Relaxed crystal structures

Sc9Ge3N5 (P-62m), relaxed in r2SCAN:
{"group": "P-62m", "cell": {"a": 5.637, "c": 18.552}, "sites": [["Ge", "3f", 0.2793, 0, 0], ["Ge", "3g", 0.3089, 0, 0.5], ["Sc", "6i", 0.3485, 0, 0.2513], ["Sc", "6i", 0.6406, 0, 0.1119], ["Sc", "2e", 0, 0, 0.3801], ["Sc", "4h", "1/3", "2/3", 0.3859], ["N", "4h", "1/3", "2/3", 0.1778], ["N", "6i", 0.6649, 0, 0.3203]]}

YSc5N5 (Cm), relaxed in r2SCAN:
{"group": "Cm", "cell": {"a": 5.604, "b": 9.781, "c": 5.596, "beta": 108.86}, "sites": [["Y", "2a", 0, 0, 0], ["Sc", "2a", 0.4859, 0, 0.5155], ["Sc", "4b", -0.0171, 0.3253, -0.0018], ["Sc", "4b", 0.0077, 0.1763, 0.5096], ["N", "2a", 0.2533, 0, 0.7506], ["N", "4b", 0.2386, 0.329, 0.7509], ["N", "4b", 0.7518, 0.328, 0.2602]]}
